Relaxed structures from a DFT study of a Si vacancy near the interface of SiO2 on the polar faces of 4H-SiC

They can include metastable forms and reference structures, such as a clean host or a free molecule. Learned potentials proposed many of the starting structures, and made any amorphous part.

A periodic cell (C91H8O63Si119, charge +2), relaxed in r2SCAN:
281
Lattice="11.0972 0 0 -0.4268 11.089 0 -0.8096 0.6209 25.9901" pbc="T T T"
C 4.053 4.633 0.509
C 3.146 7.615 0.588
C 7.958 1.033 0.736
C 4.923 1.639 0.651
C 0.965 5.297 0.725
C 6.147 6.86 0.686
C 8.271 9.021 0.696
C 10.848 0.105 0.757
C 1.884 2.378 0.761
C 10.012 3.044 0.784
C 7.03 3.885 0.772
C 9.177 6.061 0.81
C 0.175 8.283 0.798
C 5.296 9.813 0.778
C 2.313 10.556 0.755
Si 3.621 2.899 1.234
Si 2.746 5.85 1.16
Si 6.593 2.171 1.339
Si 5.734 5.127 1.281
Si 7.846 7.315 1.338
Si 4.862 8.079 1.305
Si 1.889 8.812 1.326
Si 7.029 10.314 1.261
Si 1.456 0.656 1.372
Si 0.603 3.574 1.376
Si 8.736 4.311 1.381
Si -0.23 6.58 1.429
Si 9.978 9.494 1.367
Si 4.028 11.041 1.354
Si 9.632 1.357 1.49
C 2.754 5.841 3.125
C 6.599 2.146 3.235
C 3.623 2.897 3.169
C 5.733 5.107 3.193
C 7.878 7.313 3.231
C 4.876 8.066 3.205
C 1.909 8.8 3.226
C 7.037 10.306 3.191
C 4.038 11.033 3.241
C 1.472 0.664 3.261
C 9.607 1.382 3.332
C 0.624 3.605 3.264
C 8.74 4.35 3.263
C -0.218 6.567 3.289
C 10.004 9.516 3.258
Si 3.188 1.176 3.849
Si 5.316 3.383 3.836
Si 2.346 4.124 3.816
Si 7.443 5.588 3.845
Si 4.453 6.336 3.812
Si 1.503 7.069 3.841
Si 6.593 8.565 3.821
Si 6.176 0.424 3.852
Si 0.216 1.891 3.915
Si 8.304 2.626 3.882
Si 10.451 4.839 3.884
Si 9.586 7.799 3.878
Si 3.61 9.302 3.852
Si 0.624 10.021 3.871
Si 8.732 10.745 3.889
C 2.356 4.125 5.741
C 4.469 6.338 5.731
C 1.509 7.071 5.75
C 6.602 8.559 5.737
C 6.183 0.413 5.758
C 3.194 1.172 5.764
C 0.212 1.894 5.801
C 8.31 2.624 5.774
C 5.327 3.377 5.751
C 10.456 4.845 5.775
C 7.456 5.589 5.751
C 9.598 7.801 5.775
C 3.62 9.3 5.761
C 0.635 10.025 5.781
C 8.738 10.748 5.783
Si 1.494 0.666 6.399
Si 9.592 1.389 6.382
Si 6.601 2.133 6.374
Si 3.627 2.892 6.382
Si 0.655 3.626 6.378
Si 8.743 4.351 6.364
Si 5.745 5.107 6.356
Si 2.779 5.843 6.378
Si -0.197 6.574 6.362
Si 7.879 7.322 6.352
Si 4.898 8.062 6.358
Si 1.924 8.794 6.384
Si 10.025 9.526 6.392
Si 7.03 10.273 6.384
Si 4.047 11.026 6.378
C 1.496 0.67 8.305
C 9.594 1.383 8.272
C 6.603 2.123 8.276
C 3.635 2.89 8.299
C 0.669 3.628 8.272
C 8.754 4.344 8.258
C 5.751 5.11 8.26
C 2.788 5.847 8.298
C -0.181 6.578 8.253
C 7.889 7.323 8.251
C 4.91 8.063 8.272
C 1.932 8.796 8.295
C 10.032 9.53 8.297
C 7.035 10.274 8.297
C 4.05 11.026 8.289
Si 7.016 3.853 8.843
Si 9.201 6.094 8.804
Si 7.893 0.911 8.921
Si 4.902 1.655 8.937
Si 1.934 2.401 8.927
Si 10.069 3.094 8.85
Si 4.058 4.612 8.925
Si 1.087 5.345 8.915
Si 6.185 6.831 8.878
Si 3.219 7.571 8.926
Si 0.225 8.298 8.902
Si 8.319 9.041 8.894
Si 5.32 9.789 8.898
Si 2.35 10.525 8.914
Si -0.644 11.262 8.911
C 10.09 3.072 10.725
C 7.014 3.845 10.713
C 9.216 6.088 10.663
C 1.94 2.411 10.849
C 1.105 5.345 10.848
C 6.205 6.84 10.817
C 0.226 8.294 10.814
C 8.314 9.026 10.836
C 5.312 9.805 10.805
C 2.346 10.533 10.816
C -0.649 11.263 10.822
C 7.894 0.904 10.87
C 4.903 1.662 10.886
C 4.076 4.623 10.854
C 3.248 7.587 10.867
Si 8.773 4.323 11.096
Si 7.939 7.258 11.277
Si 1.492 0.68 11.418
Si 5.805 5.1 11.4
Si -0.205 6.553 11.393
Si 1.933 8.813 11.435
Si 10.041 9.537 11.403
Si 6.994 10.256 11.424
Si 9.609 1.406 11.469
Si 6.622 2.16 11.47
Si 3.629 2.916 11.515
Si 0.643 3.62 11.466
Si 2.82 5.866 11.493
Si 4.964 8.114 11.476
Si 4.032 11.019 11.473
C 8.801 4.282 12.828
O 8.127 7.043 13.033
C 1.48 0.679 13.28
C 5.893 5.147 13.302
C -0.248 6.525 13.32
C 1.919 8.816 13.321
C 9.992 9.517 13.303
C 6.643 2.182 13.438
C 0.612 3.631 13.43
C 2.88 5.931 13.421
C 6.929 10.149 13.35
C 4.021 11.018 13.411
C 9.586 1.407 13.49
C 3.619 2.958 13.496
C 5.182 8.224 13.511
Si 7.71 5.343 13.782
Si 9.59 7.76 13.77
Si 8.391 2.85 13.921
Si 10.252 4.773 13.867
Si 1.467 7.1 13.939
Si 0.63 10.053 13.925
Si 6.109 0.475 14.042
Si 3.161 1.183 13.977
Si 0.246 1.876 14.024
Si 5.376 3.456 14.025
Si 4.69 6.411 14.019
C 6.397 8.962 14.037
Si 8.683 10.728 13.977
Si 2.296 4.24 14.089
Si 3.57 9.3 14.098
C 8.767 4.443 15.166
O 8.931 7.72 15.241
H 1.245 7.202 15.377
O 2.972 1.028 15.597
O 5.554 3.703 15.642
O 4.933 6.261 15.63
O 0.648 10.239 15.565
O 8.437 10.308 15.552
O 5.616 11.429 15.645
O 0.451 1.693 15.676
O 1.987 4.538 15.688
Si 7.799 8.809 15.719
O 3.348 8.978 15.689
Si 1.543 0.579 16.25
H 8.722 4.525 16.25
Si 5.224 4.978 16.604
Si 2.39 5.187 17.139
O 2.423 6.808 17.108
Si 6.182 0.715 17.224
H 10.454 1.881 17.243
Si 3.084 8.292 17.174
O 7.699 8.43 17.248
O 7.421 1.744 17.305
O 3.879 4.636 17.413
O 4.84 1.462 17.74
O 1.688 0.501 17.835
O 6.273 5.346 17.759
O 4.555 8.172 17.812
O 9.965 1.51 17.986
O 5.987 10.403 18.012
O 2.138 9.205 18.11
Si 8.552 2.152 18.399
O 1.502 4.625 18.357
O 8.668 3.776 18.489
O 8.796 6.457 18.681
Si 8.086 7.91 18.758
Si 5.476 9.059 18.801
Si 1.492 10.431 18.975
Si 4.534 2.215 19.154
O 2.983 2.627 19.268
O 5.485 3.471 19.384
Si 5.86 5.032 19.352
O 6.604 8.056 19.398
Si 8.654 5.053 19.499
O 9.026 8.856 19.626
O 0.061 10.158 19.605
Si 1.878 3.721 19.678
O 8.065 1.478 19.78
H 4.792 5.896 19.838
O 4.624 9.532 20.056
O 0.522 2.999 20.181
O 7.211 5.173 20.226
O 2.429 10.81 20.247
O 4.974 1.169 20.291
O 9.799 4.854 20.607
Si 9.98 9.715 20.601
Si 3.981 10.824 20.751
O 2.439 4.643 20.909
O 9.133 10.939 21.235
Si 8.613 1.165 21.268
Si -0.527 3.59 21.285
O 9.518 2.448 21.695
O 1.016 6.677 21.713
O -0.475 8.868 21.821
O 7.32 0.961 22.231
Si 1.628 5.251 22.19
O 4.476 10.733 22.28
O 0.39 4.208 22.49
Si 0.112 7.629 22.661
Si 5.61 11.56 23.111
O 9.931 6.761 23.181
O 2.486 5.556 23.53
O 5.233 1.616 23.881
O 1.074 8.034 23.918
O 8.828 4.449 24.104
O 4.039 3.71 24.207
O 3.901 8.157 24.241
O 9.774 2.026 24.308
O 5.063 5.98 24.309
O 6.655 8.25 24.268
O 2.41 10.133 24.338
O 8.699 10.37 24.325
O 6.151 10.661 24.324
O -0.004 11.21 24.326
O 2.606 1.587 24.367
Si 9.579 5.87 24.47
Si 3.65 5.19 24.607
Si 2.4 8.561 24.708
Si 4.048 2.224 24.76
Si 5.298 7.511 24.801
Si 7.307 9.666 24.83
Si 1.495 11.317 24.899
Si 9.631 11.616 24.877
Si 8.804 3.11 25.044
O 7.46 2.12 25.331
O -0.094 5.689 25.279
O 8.538 6.76 25.352
H 0.997 3.011 25.655
H 6.255 4.495 25.667
H -0.654 8.854 25.692
H 4.452 10.451 25.676

A periodic cell (C91H8O63Si119), relaxed in r2SCAN:
281
Lattice="11.0972 0 0 -0.4268 11.089 0 -0.8096 0.6209 25.9901" pbc="T T T"
C 4.047 4.627 0.511
C 3.135 7.606 0.581
C 7.956 1.026 0.74
C 4.92 1.633 0.653
C 0.959 5.289 0.728
C 6.14 6.853 0.684
C 8.265 9.014 0.696
C 10.845 0.097 0.76
C 1.88 2.37 0.764
C 10.01 3.036 0.787
C 7.026 3.878 0.773
C 9.172 6.054 0.81
C 0.17 8.275 0.799
C 5.292 9.807 0.777
C 2.309 10.55 0.758
Si 3.618 2.891 1.243
Si 2.74 5.843 1.168
Si 6.59 2.164 1.346
Si 5.729 5.119 1.287
Si 7.84 7.309 1.342
Si 4.854 8.072 1.307
Si 1.883 8.805 1.331
Si 7.025 10.307 1.269
Si 1.453 0.648 1.381
Si 0.6 3.566 1.384
Si 8.733 4.303 1.387
Si -0.235 6.573 1.435
Si 9.974 9.486 1.373
Si 4.026 11.034 1.36
Si 9.63 1.349 1.496
C 2.752 5.833 3.125
C 6.597 2.138 3.236
C 3.622 2.888 3.171
C 5.731 5.099 3.192
C 7.874 7.305 3.229
C 4.872 8.058 3.203
C 1.907 8.792 3.226
C 7.035 10.297 3.192
C 4.036 11.025 3.242
C 1.471 0.655 3.263
C 9.606 1.373 3.333
C 0.623 3.596 3.265
C 8.739 4.341 3.262
C -0.22 6.559 3.289
C 10.001 9.507 3.258
Si 5.315 3.375 3.845
Si 2.345 4.115 3.826
Si 4.452 6.329 3.821
Si 6.59 8.556 3.83
Si 6.175 0.415 3.863
Si 3.188 1.167 3.862
Si 0.215 1.882 3.925
Si 8.303 2.616 3.891
Si 10.45 4.83 3.892
Si 7.442 5.58 3.852
Si 1.502 7.06 3.851
Si 9.584 7.791 3.886
Si 3.609 9.294 3.862
Si 0.623 10.012 3.881
Si 8.73 10.735 3.9
C 2.358 4.115 5.742
C 7.457 5.579 5.748
C 4.469 6.33 5.731
C 1.511 7.061 5.749
C 6.602 8.55 5.737
C 6.183 0.402 5.76
C 3.196 1.161 5.768
C 0.213 1.883 5.803
C 8.31 2.613 5.773
C 5.328 3.367 5.751
C 10.458 4.835 5.773
C 9.6 7.792 5.772
C 3.622 9.29 5.763
C 0.635 10.014 5.781
C 8.738 10.738 5.784
Si 1.495 0.655 6.414
Si 9.592 1.377 6.395
Si 6.601 2.122 6.387
Si 3.628 2.882 6.397
Si 0.657 3.616 6.389
Si 8.743 4.341 6.373
Si 5.746 5.098 6.368
Si 2.781 5.834 6.392
Si -0.195 6.565 6.372
Si 7.88 7.311 6.362
Si 4.9 8.053 6.377
Si 1.925 8.784 6.399
Si 10.025 9.515 6.407
Si 7.03 10.262 6.404
Si 4.051 11.013 6.399
C -0.176 6.568 8.248
C 7.893 7.312 8.243
C 1.499 0.658 8.307
C 9.597 1.37 8.271
C 6.605 2.112 8.274
C 3.639 2.878 8.3
C 0.672 3.617 8.271
C 8.758 4.332 8.25
C 5.754 5.101 8.258
C 2.791 5.837 8.298
C 4.915 8.052 8.276
C 1.936 8.785 8.294
C 10.034 9.518 8.298
C 7.038 10.262 8.302
C 4.056 11.011 8.297
Si 9.204 6.084 8.809
Si 7.894 0.899 8.942
Si 1.937 2.389 8.941
Si 10.071 3.082 8.86
Si 7.018 3.843 8.851
Si 4.063 4.602 8.938
Si 1.089 5.335 8.926
Si 6.193 6.822 8.898
Si 3.225 7.562 8.949
Si 0.229 8.287 8.916
Si 8.32 9.027 8.917
Si 5.33 9.772 8.938
Si 2.356 10.513 8.934
Si -0.642 11.248 8.927
Si 4.907 1.642 8.957
C 10.096 3.059 10.721
C 7.019 3.836 10.706
C 9.225 6.074 10.653
C 1.106 5.332 10.843
C 6.219 6.827 10.81
C 0.232 8.281 10.812
C 8.321 9.005 10.832
C 5.331 9.781 10.831
C 2.353 10.52 10.821
C -0.646 11.249 10.825
C 7.898 0.899 10.862
C 4.908 1.648 10.887
C 1.944 2.399 10.85
C 4.081 4.613 10.853
C 3.251 7.576 10.867
Si 8.778 4.313 11.099
Si 7.947 7.245 11.292
Si 1.496 0.663 11.432
Si 5.815 5.095 11.411
Si -0.204 6.543 11.405
Si 10.041 9.518 11.421
Si 9.607 1.393 11.483
Si 6.629 2.152 11.487
Si 3.638 2.904 11.526
Si 0.645 3.608 11.474
Si 2.822 5.859 11.498
Si 4.976 8.081 11.549
Si 1.939 8.799 11.457
Si 7.021 10.248 11.494
Si 4.048 10.997 11.505
C 8.807 4.272 12.824
O 8.161 6.987 13.011
C 1.479 0.669 13.288
C 5.899 5.14 13.301
C -0.248 6.517 13.321
C 1.911 8.814 13.332
C 9.994 9.5 13.303
C 6.633 2.202 13.423
C 0.615 3.619 13.431
C 2.868 5.914 13.407
C 6.921 10.243 13.362
C 4.02 11.012 13.417
C 9.589 1.403 13.479
C 3.622 2.952 13.492
C 5.111 8.208 13.519
Si 7.714 5.347 13.772
Si 9.575 7.752 13.795
Si 8.38 2.84 13.904
Si 10.251 4.766 13.861
Si 1.467 7.097 13.93
Si 0.621 10.031 13.925
Si 8.647 10.711 13.949
Si 6.157 0.433 14.011
Si 3.177 1.165 13.976
Si 0.236 1.863 14.017
Si 5.391 3.455 14.01
Si 4.688 6.429 13.973
Si 2.301 4.233 14.078
Si 3.626 9.258 14.087
C 6.392 8.963 14.161
C 8.767 4.429 15.153
O 8.929 7.696 15.26
H 1.252 7.173 15.372
O 8.432 10.27 15.519
O 6.005 0.491 15.626
O 2.963 1.052 15.602
O 5.55 3.7 15.637
O 4.895 6.251 15.603
Si 7.663 8.785 15.564
O 0.651 10.235 15.569
O 0.428 1.681 15.679
O 2.003 4.534 15.687
O 3.325 9.008 15.701
Si 1.541 0.576 16.233
H 8.723 4.518 16.235
Si 5.218 4.986 16.571
Si 2.407 5.2 17.124
O 2.437 6.819 17.121
O 7.573 8.398 17.141
Si 6.179 0.778 17.188
H 10.409 1.793 17.189
Si 3.093 8.311 17.159
O 7.427 1.801 17.308
O 3.89 4.643 17.424
O 6.271 5.352 17.735
O 1.691 0.507 17.825
O 4.856 1.531 17.766
O 4.555 8.199 17.827
O 9.973 1.548 18.016
O 5.98 10.469 17.988
O 2.138 9.198 18.129
Si 8.554 2.195 18.391
O 1.514 4.645 18.353
O 8.674 3.817 18.491
O 8.807 6.5 18.648
Si 8.08 7.958 18.621
Si 5.51 9.106 18.757
Si 1.517 10.448 18.962
Si 4.545 2.264 19.176
O 2.982 2.639 19.298
Si 5.852 5.093 19.325
O 6.649 8.124 19.378
O 9.068 8.929 19.441
O 5.455 3.542 19.451
Si 8.647 5.109 19.475
Si 1.88 3.745 19.669
O 0.108 10.212 19.66
O 8.054 1.542 19.785
H 4.8 5.984 19.799
O 4.69 9.578 20.047
O 0.516 3.037 20.175
O 7.205 5.243 20.201
O 2.474 10.837 20.222
O 4.996 1.222 20.319
Si 9.955 9.723 20.524
O 9.772 4.882 20.611
Si 4.019 10.856 20.728
O 2.433 4.663 20.915
O 9.091 10.926 21.19
Si 8.611 1.181 21.25
Si -0.542 3.616 21.269
O 9.539 2.445 21.699
O 1.006 6.693 21.708
O -0.566 8.829 21.762
O 7.332 0.983 22.242
Si 1.615 5.266 22.185
O 4.484 10.75 22.275
O 0.372 4.232 22.486
Si 0.076 7.641 22.632
Si 5.616 11.573 23.105
O 9.919 6.756 23.183
O 2.469 5.567 23.535
O 5.238 1.623 23.889
O 1.044 8.068 23.887
O 8.827 4.442 24.109
O 4.014 3.707 24.204
O 3.882 8.143 24.237
O 9.776 2.019 24.315
O 5.052 5.974 24.308
O 6.638 8.25 24.269
O 2.412 10.131 24.344
O 8.697 10.364 24.328
O 6.151 10.666 24.318
O -0.006 11.203 24.331
O 2.604 1.579 24.37
Si 9.577 5.865 24.471
Si 3.634 5.189 24.608
Si 2.379 8.556 24.697
Si 4.045 2.222 24.763
Si 5.283 7.506 24.802
Si 7.298 9.666 24.831
Si 1.493 11.312 24.906
Si 9.628 11.609 24.882
Si 8.805 3.103 25.049
O 7.461 2.114 25.334
O -0.096 5.691 25.28
O 8.531 6.753 25.351
H 0.994 3.003 25.658
H 6.251 4.486 25.668
H -0.659 8.845 25.694
H 4.449 10.448 25.675

A periodic cell (C91H8O63Si119, net moment 2 μB), relaxed in r2SCAN:
281
Lattice="11.0972 0 0 -0.4268 11.089 0 -0.8096 0.6209 25.9901" pbc="T T T"
C 4.058 4.624 0.503
C 4.926 1.623 0.639
C 3.166 7.613 0.621
C 10.845 0.1 0.749
C 7.954 1.029 0.727
C 1.88 2.369 0.748
C 0.967 5.288 0.718
C 6.153 6.852 0.695
C 8.27 9.016 0.693
C 2.312 10.546 0.746
C 10.008 3.037 0.772
C 7.026 3.877 0.77
C 9.178 6.054 0.801
C 0.177 8.276 0.793
C 5.298 9.803 0.771
Si 3.619 2.886 1.226
Si 2.748 5.841 1.164
Si 6.589 2.162 1.34
Si 5.733 5.118 1.29
Si 7.848 7.309 1.343
Si 4.871 8.073 1.326
Si 1.889 8.805 1.334
Si 7.026 10.308 1.26
Si 1.453 0.647 1.367
Si 0.599 3.566 1.372
Si 8.732 4.304 1.378
Si -0.232 6.572 1.424
Si 9.977 9.487 1.366
Si 4.027 11.03 1.351
Si 9.627 1.351 1.483
C 2.74 5.83 3.118
C 1.459 0.653 3.248
C 6.584 2.137 3.227
C 3.61 2.885 3.154
C 5.719 5.098 3.189
C 7.866 7.305 3.225
C 4.868 8.059 3.21
C 1.894 8.792 3.224
C 9.99 9.507 3.249
C 7.024 10.297 3.182
C 4.025 11.022 3.231
C 9.592 1.373 3.319
C 0.609 3.595 3.252
C 8.726 4.342 3.252
C -0.232 6.558 3.279
Si 3.174 1.164 3.847
Si 5.299 3.373 3.834
Si 2.33 4.112 3.812
Si 7.429 5.58 3.847
Si 4.437 6.328 3.817
Si 1.485 7.059 3.845
Si 6.581 8.557 3.829
Si 6.161 0.414 3.852
Si 0.2 1.881 3.909
Si 8.289 2.618 3.88
Si 10.435 4.83 3.882
Si 9.571 7.79 3.881
Si 3.595 9.293 3.857
Si 0.607 10.012 3.873
Si 8.716 10.736 3.889
C 6.157 0.4 5.746
C 5.299 3.367 5.735
C 2.33 4.112 5.725
C 7.429 5.581 5.739
C 4.439 6.329 5.721
C 1.477 7.06 5.743
C 6.576 8.55 5.73
C 3.169 1.159 5.751
C 0.188 1.882 5.783
C 8.285 2.617 5.761
C 10.43 4.835 5.761
C 9.569 7.793 5.764
C 3.592 9.29 5.753
C 0.605 10.015 5.77
C 8.71 10.739 5.771
Si 1.466 0.654 6.398
Si 9.566 1.379 6.377
Si 6.572 2.122 6.367
Si 3.598 2.879 6.379
Si 0.628 3.613 6.371
Si 8.716 4.347 6.367
Si 5.715 5.098 6.356
Si 2.747 5.832 6.378
Si -0.235 6.564 6.37
Si 7.849 7.312 6.361
Si 4.869 8.053 6.365
Si 1.891 8.784 6.387
Si 9.993 9.515 6.399
Si 7.002 10.261 6.392
Si 4.021 11.013 6.383
C 9.563 1.373 8.248
C 6.564 2.112 8.248
C 0.631 3.612 8.247
C 8.719 4.344 8.245
C 5.71 5.1 8.241
C -0.239 6.569 8.248
C 7.841 7.316 8.239
C 1.46 0.656 8.29
C 3.597 2.873 8.279
C 2.739 5.832 8.278
C 4.868 8.052 8.26
C 1.887 8.784 8.28
C 9.989 9.517 8.287
C 6.999 10.262 8.287
C 4.015 11.011 8.28
Si 10.029 3.087 8.841
Si 6.98 3.842 8.826
Si 9.136 6.101 8.841
Si 7.858 0.906 8.905
Si 4.867 1.642 8.934
Si 1.894 2.387 8.923
Si 4.014 4.597 8.912
Si 1.027 5.332 8.902
Si 6.144 6.823 8.892
Si 3.172 7.559 8.919
Si 0.178 8.286 8.909
Si 8.274 9.021 8.918
Si 5.287 9.773 8.915
Si 2.312 10.511 8.916
Si -0.683 11.247 8.91
C 10.047 3.066 10.697
C 6.973 3.831 10.673
C 9.119 6.104 10.699
C 7.862 0.914 10.811
C 1.895 2.393 10.834
C 4.013 4.603 10.819
C 1.012 5.327 10.804
C 6.134 6.824 10.793
C 3.177 7.569 10.829
C 0.169 8.277 10.803
C 8.263 9.009 10.828
C 5.28 9.778 10.813
C 2.305 10.514 10.805
C -0.689 11.245 10.804
C 4.863 1.646 10.864
Si 8.722 4.322 11.096
Si 1.449 0.659 11.416
Si 9.572 1.4 11.447
Si 5.745 5.086 11.37
Si 2.736 5.844 11.43
Si -0.295 6.543 11.409
Si 1.874 8.791 11.43
Si 9.983 9.515 11.418
Si 6.985 10.263 11.421
Si 6.589 2.154 11.454
Si 3.588 2.897 11.506
Si 0.591 3.605 11.458
Si 7.823 7.267 11.459
Si 4.89 8.054 11.491
Si 4 10.998 11.476
C 8.796 4.235 12.815
C 5.984 4.898 13.171
C 1.447 0.658 13.276
C 2.507 5.812 13.256
C -0.363 6.517 13.309
C 1.847 8.798 13.309
C 9.97 9.511 13.293
C 7.002 10.449 13.26
C 9.578 1.403 13.423
C 6.602 2.162 13.393
C 0.566 3.59 13.424
C 7.824 7.137 13.392
C 4.948 8.234 13.392
C 3.978 11.002 13.397
C 3.573 2.923 13.477
Si 7.695 5.295 13.792
Si 8.363 2.806 13.885
Si 10.209 4.74 13.861
Si 1.338 7.087 13.898
Si 9.508 7.774 13.896
Si 0.579 10.031 13.912
Si 8.705 10.742 13.944
Si 6.114 0.433 13.977
Si 3.128 1.154 13.97
Si 0.204 1.849 14.001
Si 5.332 3.416 13.989
Si 3.522 9.252 14.046
Si 2.245 4.181 14.059
Si 6.352 7.652 14.473
C 8.744 4.31 15.148
H 1.175 7.148 15.342
O 5.752 6.38 15.383
O 9.482 7.936 15.525
O 6.045 0.437 15.592
O 2.929 1.037 15.603
O 5.546 3.733 15.594
O 0.643 10.214 15.561
O 8.696 10.523 15.578
O 0.399 1.656 15.665
O 2.076 4.495 15.679
O 6.944 8.599 15.686
O 3.328 9.062 15.671
Si 1.507 0.555 16.24
H 8.716 4.355 16.234
Si 8.453 9.024 16.167
Si 5.522 5.143 16.41
Si 2.531 5.292 17.023
O 2.374 6.9 17.003
Si 6.237 0.752 17.148
H 10.387 1.729 17.105
Si 3.079 8.351 17.115
O 4.109 5.079 17.185
O 7.444 1.812 17.33
O 4.883 1.431 17.738
O 6.519 5.281 17.673
O 8.759 8.993 17.732
O 1.63 0.462 17.844
O 4.559 8.201 17.751
O 6.117 10.419 17.876
O 10.002 1.497 17.962
O 2.141 9.196 18.12
O 1.751 4.703 18.309
Si 8.612 2.159 18.399
O 8.789 3.775 18.55
Si 5.585 9.083 18.632
O 8.964 6.507 18.724
Si 8.397 8.011 18.96
Si 1.486 10.401 18.979
Si 4.602 2.226 19.123
O 6.78 8.082 19.065
O 3.051 2.644 19.249
Si 5.971 5.053 19.217
O 5.52 3.512 19.314
Si 8.741 5.093 19.501
Si 1.987 3.787 19.63
H 4.915 5.964 19.643
O 0.08 10.053 19.683
O 8.155 1.46 19.79
O 4.814 9.579 19.948
O 0.592 3.111 20.106
O 7.271 5.205 20.176
O 2.511 10.771 20.203
O 5.024 1.202 20.291
O 9.052 8.614 20.294
O 9.851 4.917 20.654
Si 4.079 10.812 20.669
Si -0.997 9.712 20.839
O 2.522 4.691 20.893
Si -0.449 3.638 21.249
Si 8.698 1.197 21.284
O 9.262 11.002 21.337
O 9.605 2.491 21.672
O 1.071 6.711 21.748
O -0.224 9.03 22.089
O 7.39 0.993 22.241
Si 1.699 5.271 22.172
O 4.569 10.694 22.209
O 0.477 4.214 22.469
Si 0.198 7.633 22.756
Si 5.655 11.553 23.072
O 9.971 6.782 23.19
O 2.549 5.549 23.518
O 5.23 1.582 23.835
O 8.835 4.448 24.087
O 1.134 7.905 24.055
O 4.08 3.695 24.214
O 9.752 2.015 24.296
O 5.094 5.975 24.317
O 3.933 8.164 24.264
O 6.672 8.243 24.272
O 2.387 10.1 24.324
O 8.716 10.354 24.326
O 6.175 10.659 24.3
O -0.001 11.231 24.321
O 2.625 1.565 24.355
Si 9.589 5.867 24.461
Si 3.684 5.175 24.613
Si 4.07 2.2 24.746
Si 5.321 7.503 24.818
Si 2.439 8.546 24.763
Si 7.317 9.662 24.83
Si 1.499 11.304 24.893
Si 9.631 11.613 24.874
Si 8.795 3.11 25.034
O 7.441 2.132 25.319
O -0.096 5.652 25.278
O 8.545 6.753 25.341
H 0.99 3.001 25.643
H 6.247 4.486 25.666
H -0.652 8.85 25.687
H 4.455 10.434 25.668
